Relaxed surfaces of ZrHfO4 (Pc)

Miller indices refer to the conventional cell with roughly a = 5.0 Å, b = 5.3 Å, c = 5.1 Å, beta = 90.0°. A slab's termination, or an adsorbate's site, needn't be the most stable one. Unless it was free, the lattice is the bulk crystal's, which may come from another functional.

A (010) slab (4 Hf, 16 O and 4 Zr atoms), relaxed in r2SCAN with the first 10 atoms held:
24
Lattice="5.0521 0 0 0.0266 5.0787 0 0 0 25.3316" pbc="T T F"
O 0.36 2.009 10.639
Hf 1.377 3.814 11.18
Zr 3.721 1.277 11.512
O 4.73 4.513 12.047
O 2.338 2.538 12.566
O 2.351 5.077 12.766
O 4.717 1.973 13.284
Zr 3.734 3.817 13.82
Hf 1.364 1.275 14.151
O 0.374 4.549 14.693
O 2.589 0.047 7.663
O 0.02 2.36 7.884
Zr 3.797 3.826 8.58
Hf 1.346 1.201 8.813
O 0.309 4.68 9.438
O 2.681 2.554 9.738
O 2.708 5.074 10.246
O 2.695 2.534 15.086
O 2.668 0.015 15.594
O 0.295 2.141 15.893
Hf 1.359 3.74 16.518
Zr 3.783 1.286 16.751
O 0.033 4.899 17.447
O 2.602 2.587 17.668

A (010) slab with F added as an adsorbate (1 F, 4 Hf, 16 O and 4 Zr atoms, net moment 1 μB), relaxed in r2SCAN with the first 16 atoms held:
25
Lattice="5.0521 0 0 0.0266 5.0787 0 0 0 25.3316" pbc="T T F"
O 2.589 0.047 6.413
O 0.02 2.36 6.634
Zr 3.797 3.826 7.33
Hf 1.346 1.201 7.563
O 0.309 4.68 8.188
O 2.681 2.554 8.488
O 2.708 5.074 8.996
O 0.36 2.009 9.389
Hf 1.377 3.814 9.93
Zr 3.721 1.277 10.262
O 4.73 4.513 10.797
O 2.338 2.538 11.316
O 2.351 5.077 11.516
O 4.717 1.973 12.034
Zr 3.734 3.817 12.57
Hf 1.364 1.275 12.901
O 0.352 4.571 13.516
O 2.744 2.513 13.864
O 2.761 5.063 14.097
O 0.431 2.028 14.737
Hf 1.618 3.714 15.293
Zr 3.729 1.248 15.438
O 4.889 4.576 15.893
O 2.779 2.588 16.439
F 2.321 0.064 16.604

A (010) slab (4 Hf, 16 O and 4 Zr atoms), relaxed in r2SCAN with the first 16 atoms held:
24
Lattice="5.0521 0 0 0.0266 5.0787 0 0 0 25.3316" pbc="T T F"
O 2.589 0.047 6.413
O 0.02 2.36 6.634
Zr 3.797 3.826 7.33
Hf 1.346 1.201 7.563
O 0.309 4.68 8.188
O 2.681 2.554 8.488
O 2.708 5.074 8.996
O 0.36 2.009 9.389
Hf 1.377 3.814 9.93
Zr 3.721 1.277 10.262
O 4.73 4.513 10.797
O 2.338 2.538 11.316
O 2.351 5.077 11.516
O 4.717 1.973 12.034
Zr 3.734 3.817 12.57
Hf 1.364 1.275 12.901
O 0.309 4.639 13.473
O 2.671 2.561 13.835
O 2.637 0.038 14.349
O 0.269 2.194 14.633
Hf 1.345 3.767 15.28
Zr 3.776 1.308 15.494
O 0.026 4.938 16.212
O 2.592 2.608 16.415
